Relaxed structures: P4/nmm TaMoN(001) on Fm-3m CaS(100)

9 cells of TaMoN(001) on 5 of CaS(100), with [010] along [01-3]; the film is strained by −2.5% and −2.5% in the plane and +1.8% along its normal. The learned potential PET-MAD placed the film on the substrate, for up to three pairs of terminations. DFT then relaxed up to 6 Å on each side of the interface, with the rest of the substrate held and the rest of the film rigid, and the same atoms of each slab alone.

The interface (35 Ca, 36 Mo, 36 N, 35 S and 36 Ta atoms), relaxed in r2SCAN+rVV10:
178
Lattice="4.0193 8.0386 0 -8.0386 4.0193 0 0 0 48" pbc="T T F"
S -2.006 2.008 7.15
Ca -4.016 4.017 7.231
Ca 0.003 4.017 7.231
S -6.026 6.027 7.15
S -2.006 6.027 7.15
S 2.013 6.027 7.15
Ca -4.016 8.036 7.231
Ca 0.003 8.036 7.231
S -2.006 10.046 7.15
Ca -4.016 12.055 7.231
S 0 -0.001 10.025
Ca -2.007 2.009 9.99
S -4.019 4.019 10.025
S 0 4.019 10.025
Ca -6.027 6.028 9.99
Ca -2.007 6.028 9.99
Ca 2.012 6.028 9.99
S -4.019 8.038 10.025
S 0 8.038 10.025
Ca -2.007 10.047 9.99
Ca 0 0 12.848
S -2.01 2.01 12.848
Ca -4.019 4.019 12.848
Ca 0 4.019 12.848
S -6.029 6.029 12.848
S -2.01 6.029 12.848
S 2.01 6.029 12.848
Ca -4.019 8.039 12.848
Ca 0 8.039 12.848
S -2.01 10.048 12.848
S 0 0 15.69
Ca -2.01 2.01 15.69
S -4.019 4.019 15.69
S 0 4.019 15.69
Ca -6.029 6.029 15.69
Ca -2.01 6.029 15.69
Ca 2.01 6.029 15.69
S -4.019 8.039 15.69
S 0 8.039 15.69
Ca -2.01 10.048 15.69
Ca 0 0 18.532
S -2.01 2.01 18.532
Ca -4.019 4.019 18.532
Ca 0 4.019 18.532
S -6.029 6.029 18.532
S -2.01 6.029 18.532
S 2.01 6.029 18.532
Ca -4.019 8.039 18.532
Ca 0 8.039 18.532
S -2.01 10.048 18.532
Ca -6.03 6.028 21.344
S -0.008 0.004 21.372
Ca -2.015 2.022 21.381
S -4.026 4.012 21.371
S 0.004 4.024 21.372
Ca -2.007 6.014 21.381
Ca 2.022 6.032 21.382
S -4.015 8.032 21.371
S -0.001 8.037 21.358
Ca -2.025 10.043 21.381
S -6.031 6.028 24.111
Ca -0.002 8.038 24.116
S -2.095 2.056 24.244
Ca -0.043 3.949 24.199
Ca -3.983 4.086 24.2
S -1.931 5.975 24.244
S 2.057 6.109 24.247
Ca -4.091 8.074 24.199
S -2.063 9.964 24.241
Ca -3.953 12.014 24.199
N -0.631 3.349 26.858
N -3.423 4.657 26.853
N -4.69 8.635 26.855
N -3.382 11.428 26.855
N 0.621 6.02 26.988
N -2.019 7.384 26.991
N 1.982 8.661 26.988
N -0.656 10.021 26.991
N -6.047 6.012 27.12
Ta -2.661 2.643 27.197
Ta -1.392 5.363 27.198
Ta 2.642 6.647 27.193
Ta -2.677 9.397 27.201
Ta -0.029 1.34 27.379
Ta -5.394 3.992 27.378
Ta 1.341 4.012 27.379
Ta -4.027 6.664 27.377
Ta -0.017 8.021 27.452
Mo -0.712 3.351 29.127
Mo -3.343 4.654 29.125
Mo -4.689 8.716 29.126
Mo -3.386 11.347 29.126
Mo -6.046 6.011 29.248
Mo 0.653 6.001 29.177
Mo -2.038 7.351 29.179
Mo 2.003 8.691 29.177
Mo -0.687 10.042 29.179
Mo -0.028 1.32 30.738
Mo -2.694 2.671 30.749
Mo -5.375 3.992 30.738
Mo 1.32 4.012 30.738
Mo -1.362 5.332 30.749
Mo -4.028 6.683 30.738
Mo 2.671 6.678 30.75
Mo -0.018 8.021 30.731
Mo -2.707 9.365 30.749
Ta -0.687 3.332 32.592
Ta -3.367 4.672 32.592
Ta -6.046 6.012 32.592
Ta 0.652 6.012 32.592
Ta -2.027 7.352 32.592
Ta -4.707 8.691 32.592
Ta 1.992 8.691 32.592
Ta -0.687 10.031 32.592
Ta -3.367 11.371 32.592
N -0.018 1.322 32.946
N -2.698 2.662 32.946
N -5.377 4.001 32.946
N 1.322 4.001 32.946
N -1.358 5.341 32.946
N -4.037 6.681 32.946
N 2.661 6.681 32.946
N -0.018 8.021 32.946
N -2.698 9.36 32.946
N -0.688 3.333 34.882
N -3.367 4.672 34.882
N -6.047 6.012 34.882
N 0.652 6.012 34.882
N -2.027 7.352 34.882
N -4.707 8.691 34.882
N 1.992 8.692 34.882
N -0.688 10.031 34.882
N -3.367 11.371 34.882
Ta -0.018 1.323 35.234
Ta -2.697 2.663 35.234
Ta -5.377 4.003 35.234
Ta 1.322 4.003 35.234
Ta -1.357 5.342 35.234
Ta -4.037 6.682 35.234
Ta 2.662 6.682 35.234
Ta -0.018 8.022 35.234
Ta -2.697 9.362 35.234
Mo -0.691 3.33 37.079
Mo -3.371 4.67 37.079
Mo -6.05 6.009 37.079
Mo 0.649 6.009 37.079
Mo -2.031 7.349 37.079
Mo -4.711 8.689 37.079
Mo 1.988 8.689 37.079
Mo -0.691 10.028 37.079
Mo -3.371 11.368 37.079
Mo -0.02 1.32 38.61
Mo -2.7 2.66 38.61
Mo -5.379 4 38.61
Mo 1.319 4 38.61
Mo -1.36 5.34 38.61
Mo -4.04 6.679 38.61
Mo 2.659 6.679 38.61
Mo -0.02 8.019 38.61
Mo -2.7 9.359 38.61
Ta -0.691 3.329 40.48
Ta -3.37 4.668 40.48
Ta -6.05 6.008 40.48
Ta 0.649 6.008 40.48
Ta -2.031 7.348 40.48
Ta -4.71 8.688 40.48
Ta 1.989 8.688 40.48
Ta -0.691 10.028 40.48
Ta -3.37 11.367 40.48
N -0.021 1.317 40.851
N -2.701 2.657 40.851
N -5.38 3.997 40.851
N 1.319 3.997 40.851
N -1.361 5.337 40.851
N -4.041 6.676 40.851
N 2.658 6.676 40.851
N -0.021 8.016 40.851
N -2.701 9.356 40.851

The strained slab of P4/nmm TaMoN(001) alone (36 Mo, 36 N and 36 Ta atoms), relaxed in r2SCAN+rVV10:
108
Lattice="4.0193 8.0386 0 -8.0386 4.0193 0 0 0 26.88" pbc="T T F"
N -0.688 3.331 6.458
N -3.368 4.671 6.458
N -6.047 6.011 6.458
N 0.651 6.011 6.458
N -2.028 7.35 6.458
N -4.708 8.69 6.458
N 1.991 8.69 6.458
N -0.688 10.03 6.458
N -3.368 11.37 6.458
Ta -0.018 1.321 6.862
Ta -2.698 2.661 6.862
Ta -5.377 4.001 6.862
Ta 1.321 4.001 6.862
Ta -1.358 5.341 6.862
Ta -4.038 6.68 6.862
Ta 2.661 6.68 6.862
Ta -0.018 8.02 6.862
Ta -2.698 9.36 6.862
Mo -0.688 3.331 8.693
Mo -3.368 4.671 8.693
Mo -6.047 6.011 8.693
Mo 0.651 6.011 8.693
Mo -2.028 7.35 8.693
Mo -4.707 8.69 8.693
Mo 1.991 8.69 8.693
Mo -0.688 10.03 8.693
Mo -3.368 11.37 8.693
Mo -0.019 1.321 10.271
Mo -2.698 2.661 10.271
Mo -5.378 4.001 10.271
Mo 1.321 4.001 10.271
Mo -1.358 5.341 10.271
Mo -4.038 6.68 10.271
Mo 2.661 6.681 10.271
Mo -0.018 8.02 10.271
Mo -2.698 9.36 10.271
Ta -0.688 3.331 12.119
Ta -3.368 4.671 12.119
Ta -6.047 6.011 12.119
Ta 0.652 6.011 12.119
Ta -2.028 7.351 12.119
Ta -4.707 8.69 12.119
Ta 1.991 8.69 12.119
Ta -0.688 10.03 12.119
Ta -3.368 11.37 12.119
N -0.019 1.321 12.473
N -2.698 2.66 12.473
N -5.378 4 12.473
N 1.321 4 12.473
N -1.359 5.34 12.473
N -4.038 6.68 12.473
N 2.661 6.68 12.473
N -0.019 8.02 12.473
N -2.698 9.359 12.473
N -0.688 3.332 14.409
N -3.368 4.671 14.409
N -6.048 6.011 14.409
N 0.651 6.011 14.409
N -2.028 7.351 14.409
N -4.708 8.691 14.409
N 1.991 8.691 14.409
N -0.688 10.03 14.409
N -3.368 11.37 14.409
Ta -0.018 1.322 14.76
Ta -2.698 2.662 14.76
Ta -5.377 4.002 14.76
Ta 1.321 4.002 14.76
Ta -1.358 5.341 14.76
Ta -4.038 6.681 14.76
Ta 2.661 6.681 14.76
Ta -0.018 8.021 14.76
Ta -2.698 9.361 14.76
Mo -0.692 3.329 16.605
Mo -3.371 4.668 16.605
Mo -6.051 6.008 16.605
Mo 0.648 6.008 16.605
Mo -2.032 7.348 16.605
Mo -4.711 8.688 16.605
Mo 1.988 8.688 16.605
Mo -0.692 10.028 16.605
Mo -3.372 11.367 16.605
Mo -0.021 1.319 18.136
Mo -2.701 2.659 18.136
Mo -5.38 3.999 18.136
Mo 1.319 3.999 18.136
Mo -1.361 5.338 18.136
Mo -4.04 6.678 18.136
Mo 2.659 6.678 18.136
Mo -0.021 8.018 18.136
Mo -2.701 9.358 18.136
Ta -0.692 3.328 20.006
Ta -3.371 4.667 20.006
Ta -6.051 6.007 20.006
Ta 0.648 6.007 20.006
Ta -2.031 7.347 20.006
Ta -4.711 8.687 20.006
Ta 1.988 8.687 20.006
Ta -0.692 10.027 20.006
Ta -3.371 11.366 20.006
N -0.022 1.316 20.377
N -2.701 2.656 20.377
N -5.381 3.996 20.377
N 1.318 3.996 20.377
N -1.362 5.335 20.377
N -4.041 6.675 20.377
N 2.658 6.675 20.377
N -0.022 8.015 20.377
N -2.702 9.355 20.377
